Relaxed point defects in PbHf2Sc4O12 (P-1)

Each is one defect in a periodic cell, named by the atoms that it adds and removes. Nearby atoms may have rearranged, and its site needn't be the most stable one. Unless it was free, the lattice is the bulk crystal's, which may come from another functional.

One O vacancy (Hf12O71Pb6Sc24), relaxed in r2SCAN:
113
Lattice="6.2518 7.2632 -6.0381 4.193 19.3691 -6.0611 -3.1794 -3.6387 17.976" pbc="T T T"
Hf 9.496 24.258 -9.74
O 8.557 18.934 -9.509
Sc 7.16 18.891 -7.952
O 7.477 17.017 -7.182
Sc 8.122 21.927 -6.954
O 8.461 19.897 -6.701
O 6.655 9.254 -6.504
Pb 5.588 13.381 -5.824
O 5.002 11.163 -5.559
O 6.214 18.857 -5.537
Sc 6.445 16.826 -5.262
O 7.165 21.659 -4.994
Sc 7.432 19.8 -4.155
O 5.442 7.393 -4.069
O 4.273 13.323 -3.89
Hf 4.228 10.977 -3.688
Hf 8.409 23.049 -3.748
O 5.274 16.23 -3.582
O 3.439 5.678 -3.498
O 6.356 10.158 -3.535
O 7.551 17.749 -3.469
O 4.119 9.176 -2.558
O 5.979 19.766 -2.641
O 3.068 15.283 -2.509
Hf 5.114 14.496 -2.405
Sc 1.973 5.625 -2.069
O 5.079 11.876 -1.976
O 3.968 18.068 -2.032
Sc 6.095 17.698 -1.932
O 6.368 15.819 -1.166
O 2.096 3.808 -1.055
Sc 2.949 8.602 -0.898
Sc 7.075 20.716 -0.932
O 7.345 18.668 -0.632
O 5.428 8.11 -0.455
O 4.523 14.168 -0.466
O 3.02 6.499 -0.449
Pb 5.14 6.036 -0.045
Pb 4.177 12.111 -0.044
O 2.733 16.089 0.345
O 3.816 10.048 0.372
O 5.086 17.627 0.495
Sc 1.23 3.314 0.827
Sc 5.418 15.586 0.805
O 6.073 20.483 0.989
O 1.943 8.409 1.067
Sc 6.374 18.597 1.788
Sc 2.343 6.631 1.943
O 3.29 12.192 1.94
O 4.402 6.191 1.97
Hf 7.329 21.771 2.246
O 2.272 4.519 2.303
Hf 3.188 9.765 2.305
O 4.183 15.003 2.388
O 5.25 8.993 2.457
O 6.5 16.521 2.51
O 0.738 6.464 3.321
O 3.051 7.952 3.443
O 1.98 14.04 3.44
O 4.972 18.52 3.412
Hf 4.076 13.288 3.578
Hf -0.105 1.163 3.652
O 2.919 16.802 3.944
Sc 0.888 4.36 4
O 3.96 10.773 3.962
Sc 5.11 16.518 4.163
O 5.294 14.597 4.817
O 1.112 2.499 4.891
Sc 1.851 7.4 5.122
Sc 6.219 19.405 5.082
O 2.181 5.347 5.251
O 4.512 6.916 5.529
O 3.409 12.96 5.502
Pb 4.124 4.842 5.938
Pb 3.1 10.887 5.927
O 2.732 8.829 6.343
O 1.721 14.882 6.358
O 4.088 16.451 6.41
O -0.105 4.341 6.623
Sc 0.148 2.294 6.837
Sc 4.305 14.383 6.769
O 5.125 19.27 6.997
O 0.921 7.161 7.056
Sc 5.357 17.381 7.772
O 3.264 5.024 7.905
Sc 1.144 5.312 7.915
O 2.229 10.976 7.888
Hf 2.146 8.569 8.314
O 4.235 7.79 8.393
O 3.149 13.774 8.396
O 1.293 3.225 8.582
O 3.857 17.391 9.332
O -0.301 5.254 9.416
O 0.939 12.752 9.356
O 2.001 6.807 9.48
Hf 3.039 12.021 9.544
Hf -1.061 -0.015 9.662
O 3.002 9.643 9.891
O 1.87 15.552 9.908
Sc -0.174 3.178 10.125
O 0.148 1.295 10.864
Sc 0.818 6.245 11.141
O 2.268 11.917 11.412
O 1.075 4.179 11.45
O 0.228 10.121 11.467
Pb 1.016 15.703 11.881
O 0.668 13.689 12.347
O -1.148 3.112 12.487
Sc -0.803 1.06 12.77
O -0.186 6.001 13.04
Sc 0.154 4.125 13.762
O -1.287 4.057 15.333
Hf -2.205 -1.208 15.579
